Relaxed structures from a DFT study of the reaction SiH2Cl* → SiHCl* + H* (decomposition of an adsorbed fragment; the group's H moves to a surface Si atom that is bonded to its site, and its Si atom bonds to a surface Si atom that is bonded to its site) at neighbouring atoms of two dimers in one row (Si-SiH2Cl and Si-Cl) on otherwise clean Si(001)-2×1

They can include metastable forms and reference structures, such as a clean host or a free molecule. Learned potentials proposed many of the starting structures, and made any amorphous part.

A slab (Cl2H34Si113), relaxed in r2SCAN+rVV10 with the first 64 atoms held:
149
Lattice="15.3748 0 0 0 15.3748 0 0 0 25" pbc="T T F"
H 1.922 0.789 6
H 5.766 0.789 6
H 9.609 0.789 6
H 13.453 0.789 6
H 1.922 3.055 6
H 5.766 3.055 6
H 9.609 3.055 6
H 13.453 3.055 6
H 1.922 4.633 6
H 5.766 4.633 6
H 9.609 4.633 6
H 13.453 4.633 6
H 1.922 6.899 6
H 5.766 6.899 6
H 9.609 6.899 6
H 13.453 6.899 6
H 1.922 8.476 6
H 5.766 8.476 6
H 9.609 8.476 6
H 13.453 8.476 6
H 1.922 10.742 6
H 5.766 10.742 6
H 9.609 10.742 6
H 13.453 10.742 6
H 1.922 12.32 6
H 5.766 12.32 6
H 9.609 12.32 6
H 13.453 12.32 6
H 1.922 14.586 6
H 5.766 14.586 6
H 9.609 14.586 6
H 13.453 14.586 6
Si 1.922 1.922 6.968
Si 5.766 1.922 6.968
Si 9.609 1.922 6.968
Si 13.453 1.922 6.968
Si 1.922 5.766 6.968
Si 5.766 5.766 6.968
Si 9.609 5.766 6.968
Si 13.453 5.766 6.968
Si 1.922 9.609 6.968
Si 5.766 9.609 6.968
Si 9.609 9.609 6.968
Si 13.453 9.609 6.968
Si 1.922 13.453 6.968
Si 5.766 13.453 6.968
Si 9.609 13.453 6.968
Si 13.453 13.453 6.968
Si 0 1.922 8.327
Si 3.844 1.922 8.327
Si 7.687 1.922 8.327
Si 11.531 1.922 8.327
Si 0 5.766 8.327
Si 3.844 5.766 8.327
Si 7.687 5.766 8.327
Si 11.531 5.766 8.327
Si 0 9.609 8.327
Si 3.844 9.609 8.327
Si 7.687 9.609 8.327
Si 11.531 9.609 8.327
Si 0 13.453 8.327
Si 3.844 13.453 8.327
Si 7.687 13.453 8.327
Si 11.531 13.453 8.327
Si 3.9 0.004 9.684
Si 7.667 0.004 9.698
Si 11.548 0.007 9.715
Si 15.341 0.001 9.691
Si 3.866 3.837 9.678
Si 7.649 3.84 9.685
Si 11.577 3.832 9.665
Si 15.331 3.841 9.673
Si 3.889 7.694 9.663
Si 7.662 7.692 9.673
Si 11.593 7.701 9.675
Si 15.357 7.69 9.683
Si 3.869 11.528 9.694
Si 7.639 11.527 9.694
Si 11.541 11.523 9.693
Si 15.316 11.53 9.678
Si 1.942 0 10.939
Si 1.904 3.844 10.94
Si 9.627 3.809 10.921
Si 1.95 7.689 10.94
Si 9.633 7.724 10.918
Si 1.893 11.532 10.941
Si 9.594 0.022 11.027
Si 9.584 11.504 10.98
Si 5.784 0.01 11.147
Si 5.745 3.827 11.123
Si 13.452 3.838 11.119
Si 5.766 7.703 11.099
Si 13.48 7.694 11.133
Si 13.431 11.526 11.132
Si 13.455 0.003 11.154
Si 5.753 11.523 11.157
Si 9.712 5.767 12.129
Si 1.919 1.922 12.266
Si 1.945 5.766 12.265
Si 1.915 9.61 12.268
Si 9.572 9.585 12.331
Si 9.591 13.429 12.293
Si 1.916 13.454 12.268
Si 9.573 1.967 12.366
Si 5.743 5.775 12.463
Si 13.5 5.76 12.512
Si 13.452 9.61 12.549
Si 13.457 13.442 12.545
Si 5.746 13.459 12.548
Si 5.761 1.931 12.575
Si 13.461 1.937 12.554
Si 5.755 9.584 12.56
Si 7.859 5.775 13.479
Si 11.46 5.773 13.699
Si 3.727 1.811 13.803
Si 0.111 2.038 13.806
Si 11.44 1.967 13.825
Si 0.129 5.657 13.792
Si 3.764 5.876 13.799
Si 3.727 9.497 13.803
Si 11.416 9.586 13.796
Si 0.102 9.718 13.805
Si 0.103 13.343 13.804
Si 7.772 13.434 13.789
Si 11.422 13.417 13.779
Si 3.726 13.563 13.806
Si 7.752 2.019 13.906
Si 7.756 9.521 13.869
Si 0.982 0.001 14.537
Si 2.867 3.85 14.533
Si 0.997 7.689 14.532
Si 2.853 11.529 14.541
Si 8.442 0.01 14.906
Si 10.742 0 14.859
Si 10.79 3.918 14.937
Si 8.405 4.055 14.994
Si 8.419 7.501 14.98
Si 10.817 7.633 14.972
Si 8.374 11.498 15.007
Si 10.774 11.506 14.968
Si 3.204 0.001 15.267
Si 0.643 3.853 15.263
Si 3.221 7.684 15.263
Si 0.628 11.53 15.264
H 6.11 5.787 16.247
Si 7.592 5.79 16.43
H 11.36 7.588 16.361
Cl 7.62 11.535 16.943
Cl 7.966 5.799 18.46

A slab (Cl2H34Si113), relaxed in r2SCAN+rVV10 with the first 64 atoms held:
149
Lattice="15.3748 0 0 0 15.3748 0 0 0 25" pbc="T T F"
H 1.922 0.789 6
H 5.766 0.789 6
H 9.609 0.789 6
H 13.453 0.789 6
H 1.922 3.055 6
H 5.766 3.055 6
H 9.609 3.055 6
H 13.453 3.055 6
H 1.922 4.633 6
H 5.766 4.633 6
H 9.609 4.633 6
H 13.453 4.633 6
H 1.922 6.899 6
H 5.766 6.899 6
H 9.609 6.899 6
H 13.453 6.899 6
H 1.922 8.476 6
H 5.766 8.476 6
H 9.609 8.476 6
H 13.453 8.476 6
H 1.922 10.742 6
H 5.766 10.742 6
H 9.609 10.742 6
H 13.453 10.742 6
H 1.922 12.32 6
H 5.766 12.32 6
H 9.609 12.32 6
H 13.453 12.32 6
H 1.922 14.586 6
H 5.766 14.586 6
H 9.609 14.586 6
H 13.453 14.586 6
Si 1.922 1.922 6.968
Si 5.766 1.922 6.968
Si 9.609 1.922 6.968
Si 13.453 1.922 6.968
Si 1.922 5.766 6.968
Si 5.766 5.766 6.968
Si 9.609 5.766 6.968
Si 13.453 5.766 6.968
Si 1.922 9.609 6.968
Si 5.766 9.609 6.968
Si 9.609 9.609 6.968
Si 13.453 9.609 6.968
Si 1.922 13.453 6.968
Si 5.766 13.453 6.968
Si 9.609 13.453 6.968
Si 13.453 13.453 6.968
Si 0 1.922 8.327
Si 3.844 1.922 8.327
Si 7.687 1.922 8.327
Si 11.531 1.922 8.327
Si 0 5.766 8.327
Si 3.844 5.766 8.327
Si 7.687 5.766 8.327
Si 11.531 5.766 8.327
Si 0 9.609 8.327
Si 3.844 9.609 8.327
Si 7.687 9.609 8.327
Si 11.531 9.609 8.327
Si 0 13.453 8.327
Si 3.844 13.453 8.327
Si 7.687 13.453 8.327
Si 11.531 13.453 8.327
Si 3.9 0.003 9.685
Si 7.667 0.003 9.698
Si 11.549 0.007 9.714
Si 15.341 0.001 9.691
Si 3.865 3.836 9.676
Si 7.648 3.841 9.685
Si 11.575 3.832 9.666
Si 15.33 3.841 9.673
Si 3.891 7.694 9.664
Si 7.667 7.691 9.677
Si 11.595 7.7 9.675
Si 15.358 7.69 9.683
Si 3.868 11.528 9.693
Si 7.634 11.527 9.69
Si 11.54 11.523 9.693
Si 15.316 11.53 9.677
Si 1.942 -0.001 10.939
Si 1.903 3.843 10.939
Si 9.626 3.811 10.924
Si 1.951 7.689 10.939
Si 9.638 7.722 10.926
Si 1.892 11.532 10.94
Si 9.595 0.018 11.024
Si 9.579 11.508 10.974
Si 5.785 0.008 11.148
Si 5.742 3.826 11.12
Si 13.451 3.838 11.12
Si 5.768 7.704 11.101
Si 13.481 7.695 11.134
Si 13.432 11.529 11.131
Si 13.455 0.002 11.154
Si 5.751 11.523 11.155
Si 9.713 5.766 12.144
Si 1.918 1.922 12.265
Si 1.946 5.766 12.264
Si 1.915 9.61 12.268
Si 9.571 9.585 12.326
Si 9.594 13.43 12.29
Si 1.915 13.454 12.268
Si 9.571 1.964 12.361
Si 5.738 5.772 12.459
Si 13.504 5.761 12.513
Si 13.453 9.612 12.546
Si 13.453 13.443 12.549
Si 5.748 13.456 12.548
Si 5.76 1.931 12.574
Si 13.46 1.936 12.553
Si 5.757 9.588 12.561
Si 7.848 5.77 13.48
Si 11.475 5.771 13.716
Si 3.727 1.812 13.802
Si 0.111 2.038 13.806
Si 11.436 1.962 13.818
Si 0.132 5.657 13.792
Si 3.764 5.876 13.799
Si 3.728 9.498 13.801
Si 11.415 9.61 13.787
Si 0.102 9.718 13.806
Si 0.102 13.344 13.804
Si 7.775 13.429 13.789
Si 11.415 13.415 13.784
Si 3.727 13.563 13.806
Si 7.752 2.018 13.903
Si 7.758 9.528 13.87
Si 0.982 0.001 14.537
Si 2.866 3.85 14.533
Si 0.999 7.691 14.533
Si 2.853 11.53 14.542
Si 8.444 0.009 14.9
Si 10.748 -0.001 14.868
Si 10.792 3.911 14.939
Si 10.798 7.652 14.913
Si 8.406 4.053 14.993
Si 8.412 7.502 14.976
Si 8.388 11.499 15.014
Si 10.802 11.512 15.027
Si 3.205 0.001 15.266
Si 0.643 3.852 15.264
Si 3.223 7.685 15.261
Si 0.628 11.531 15.264
H 6.117 5.787 16.256
Si 7.6 5.789 16.433
H 11.314 11.513 16.428
Cl 7.644 11.539 16.955
Cl 7.986 5.796 18.461

A slab (Cl2H34Si113), relaxed in r2SCAN+rVV10 with the first 64 atoms held:
149
Lattice="15.3748 0 0 0 15.3748 0 0 0 25" pbc="T T F"
H 1.922 0.789 6
H 5.766 0.789 6
H 9.609 0.789 6
H 13.453 0.789 6
H 1.922 3.055 6
H 5.766 3.055 6
H 9.609 3.055 6
H 13.453 3.055 6
H 1.922 4.633 6
H 5.766 4.633 6
H 9.609 4.633 6
H 13.453 4.633 6
H 1.922 6.899 6
H 5.766 6.899 6
H 9.609 6.899 6
H 13.453 6.899 6
H 1.922 8.476 6
H 5.766 8.476 6
H 9.609 8.476 6
H 13.453 8.476 6
H 1.922 10.742 6
H 5.766 10.742 6
H 9.609 10.742 6
H 13.453 10.742 6
H 1.922 12.32 6
H 5.766 12.32 6
H 9.609 12.32 6
H 13.453 12.32 6
H 1.922 14.586 6
H 5.766 14.586 6
H 9.609 14.586 6
H 13.453 14.586 6
Si 1.922 1.922 6.968
Si 5.766 1.922 6.968
Si 9.609 1.922 6.968
Si 13.453 1.922 6.968
Si 1.922 5.766 6.968
Si 5.766 5.766 6.968
Si 9.609 5.766 6.968
Si 13.453 5.766 6.968
Si 1.922 9.609 6.968
Si 5.766 9.609 6.968
Si 9.609 9.609 6.968
Si 13.453 9.609 6.968
Si 1.922 13.453 6.968
Si 5.766 13.453 6.968
Si 9.609 13.453 6.968
Si 13.453 13.453 6.968
Si 0 1.922 8.327
Si 3.844 1.922 8.327
Si 7.687 1.922 8.327
Si 11.531 1.922 8.327
Si 0 5.766 8.327
Si 3.844 5.766 8.327
Si 7.687 5.766 8.327
Si 11.531 5.766 8.327
Si 0 9.609 8.327
Si 3.844 9.609 8.327
Si 7.687 9.609 8.327
Si 11.531 9.609 8.327
Si 0 13.453 8.327
Si 3.844 13.453 8.327
Si 7.687 13.453 8.327
Si 11.531 13.453 8.327
Si 3.9 0.004 9.683
Si 7.671 0.002 9.698
Si 11.558 0.006 9.713
Si 15.343 0.001 9.69
Si 3.861 3.837 9.678
Si 7.64 3.843 9.679
Si 11.574 3.831 9.667
Si 15.325 3.84 9.675
Si 3.891 7.694 9.664
Si 7.662 7.692 9.673
Si 11.595 7.701 9.674
Si 15.359 7.69 9.681
Si 3.867 11.528 9.694
Si 7.638 11.527 9.694
Si 11.54 11.523 9.695
Si 15.312 11.531 9.681
Si 1.943 0 10.939
Si 1.899 3.843 10.941
Si 9.615 3.816 10.912
Si 1.951 7.689 10.938
Si 9.634 7.722 10.917
Si 1.891 11.532 10.942
Si 9.604 0.014 11.02
Si 9.581 11.5 10.982
Si 5.788 0.01 11.143
Si 5.741 3.83 11.121
Si 13.447 3.832 11.127
Si 5.768 7.704 11.101
Si 13.483 7.693 11.131
Si 13.428 11.532 11.14
Si 13.462 0.002 11.157
Si 5.752 11.521 11.157
Si 9.716 5.766 12.132
Si 1.918 1.92 12.266
Si 9.594 1.968 12.348
Si 1.946 5.767 12.265
Si 1.916 9.609 12.267
Si 9.575 9.58 12.331
Si 9.62 13.424 12.298
Si 1.918 13.455 12.269
Si 5.743 5.775 12.466
Si 13.502 5.76 12.51
Si 13.454 9.608 12.545
Si 5.745 13.461 12.542
Si 5.76 1.931 12.568
Si 13.445 1.929 12.565
Si 5.759 9.585 12.565
Si 13.447 13.449 12.56
Si 7.861 5.78 13.481
Si 11.467 5.766 13.701
Si 3.728 1.812 13.803
Si 11.416 1.898 13.834
Si 0.107 2.034 13.805
Si 0.13 5.658 13.792
Si 3.764 5.878 13.8
Si 3.728 9.496 13.802
Si 11.421 9.585 13.789
Si 0.103 9.717 13.805
Si 0.104 13.347 13.804
Si 7.772 13.412 13.784
Si 11.418 13.486 13.818
Si 3.728 13.565 13.808
Si 7.751 2.046 13.901
Si 7.762 9.526 13.875
Si 0.988 0.002 14.54
Si 2.869 3.851 14.532
Si 0.998 7.689 14.534
Si 2.856 11.529 14.54
Si 8.711 0.024 14.586
Si 10.822 3.892 14.921
Si 10.81 11.521 14.949
Si 8.443 4.066 14.991
Si 8.427 7.502 14.983
Si 10.825 7.631 14.971
Si 8.417 11.496 15.012
Si 10.924 0 15.162
Si 3.212 0.003 15.271
Si 0.646 3.85 15.258
Si 3.223 7.685 15.266
Si 0.632 11.532 15.259
H 6.128 5.769 16.265
Si 7.612 5.783 16.437
H 11.368 7.589 16.359
Cl 7.66 11.554 16.947
Cl 8.004 5.791 18.463

A slab (Cl2H34Si113), relaxed in r2SCAN+rVV10 with the first 64 atoms held:
149
Lattice="15.3748 0 0 0 15.3748 0 0 0 25" pbc="T T F"
H 1.922 0.789 6
H 5.766 0.789 6
H 9.609 0.789 6
H 13.453 0.789 6
H 1.922 3.055 6
H 5.766 3.055 6
H 9.609 3.055 6
H 13.453 3.055 6
H 1.922 4.633 6
H 5.766 4.633 6
H 9.609 4.633 6
H 13.453 4.633 6
H 1.922 6.899 6
H 5.766 6.899 6
H 9.609 6.899 6
H 13.453 6.899 6
H 1.922 8.476 6
H 5.766 8.476 6
H 9.609 8.476 6
H 13.453 8.476 6
H 1.922 10.742 6
H 5.766 10.742 6
H 9.609 10.742 6
H 13.453 10.742 6
H 1.922 12.32 6
H 5.766 12.32 6
H 9.609 12.32 6
H 13.453 12.32 6
H 1.922 14.586 6
H 5.766 14.586 6
H 9.609 14.586 6
H 13.453 14.586 6
Si 1.922 1.922 6.968
Si 5.766 1.922 6.968
Si 9.609 1.922 6.968
Si 13.453 1.922 6.968
Si 1.922 5.766 6.968
Si 5.766 5.766 6.968
Si 9.609 5.766 6.968
Si 13.453 5.766 6.968
Si 1.922 9.609 6.968
Si 5.766 9.609 6.968
Si 9.609 9.609 6.968
Si 13.453 9.609 6.968
Si 1.922 13.453 6.968
Si 5.766 13.453 6.968
Si 9.609 13.453 6.968
Si 13.453 13.453 6.968
Si 0 1.922 8.327
Si 3.844 1.922 8.327
Si 7.687 1.922 8.327
Si 11.531 1.922 8.327
Si 0 5.766 8.327
Si 3.844 5.766 8.327
Si 7.687 5.766 8.327
Si 11.531 5.766 8.327
Si 0 9.609 8.327
Si 3.844 9.609 8.327
Si 7.687 9.609 8.327
Si 11.531 9.609 8.327
Si 0 13.453 8.327
Si 3.844 13.453 8.327
Si 7.687 13.453 8.327
Si 11.531 13.453 8.327
Si 3.9 0.003 9.684
Si 7.67 0.003 9.697
Si 11.558 0.006 9.712
Si 15.342 0 9.691
Si 3.86 3.836 9.676
Si 7.641 3.843 9.68
Si 11.572 3.831 9.668
Si 15.324 3.84 9.675
Si 3.893 7.694 9.665
Si 7.669 7.691 9.679
Si 11.596 7.701 9.676
Si 15.36 7.69 9.682
Si 3.866 11.528 9.693
Si 7.632 11.527 9.689
Si 11.54 11.523 9.694
Si 15.312 11.532 9.68
Si 1.942 -0.001 10.939
Si 1.899 3.842 10.94
Si 9.614 3.818 10.917
Si 1.952 7.689 10.939
Si 9.641 7.721 10.929
Si 1.89 11.532 10.941
Si 9.603 0.014 11.017
Si 9.576 11.502 10.972
Si 5.789 0.009 11.144
Si 5.739 3.828 11.118
Si 13.446 3.831 11.127
Si 5.771 7.704 11.104
Si 13.484 7.695 11.131
Si 13.429 11.535 11.138
Si 13.461 0.001 11.157
Si 5.75 11.521 11.154
Si 9.718 5.766 12.15
Si 1.917 1.92 12.266
Si 9.592 1.967 12.347
Si 1.947 5.766 12.264
Si 1.917 9.609 12.267
Si 9.578 9.583 12.33
Si 9.62 13.425 12.286
Si 1.916 13.454 12.269
Si 5.741 5.771 12.463
Si 13.507 5.76 12.509
Si 13.456 9.612 12.543
Si 5.746 13.457 12.543
Si 5.76 1.931 12.568
Si 13.445 1.928 12.565
Si 5.761 9.59 12.566
Si 13.44 13.449 12.562
Si 7.852 5.775 13.484
Si 11.484 5.765 13.718
Si 3.727 1.812 13.801
Si 11.414 1.891 13.832
Si 0.106 2.034 13.805
Si 0.133 5.656 13.792
Si 3.764 5.877 13.8
Si 3.729 9.499 13.803
Si 11.424 9.612 13.786
Si 0.104 9.718 13.805
Si 0.1 13.347 13.803
Si 7.776 13.407 13.78
Si 11.404 13.476 13.812
Si 3.727 13.565 13.806
Si 7.751 2.046 13.902
Si 7.766 9.532 13.876
Si 0.987 0.001 14.538
Si 2.866 3.851 14.533
Si 0.997 7.69 14.532
Si 2.853 11.531 14.541
Si 8.708 0.022 14.586
Si 10.826 3.884 14.923
Si 10.808 7.651 14.911
Si 8.445 4.064 14.993
Si 8.424 7.504 14.98
Si 8.425 11.498 15.02
Si 10.837 11.53 15.018
Si 10.921 15.366 15.16
Si 3.211 0.002 15.268
Si 0.644 3.849 15.26
Si 3.221 7.685 15.262
Si 0.629 11.533 15.261
H 6.136 5.77 16.263
Si 7.619 5.785 16.439
H 11.332 11.513 16.424
Cl 7.666 11.554 16.953
Cl 8.006 5.791 18.466
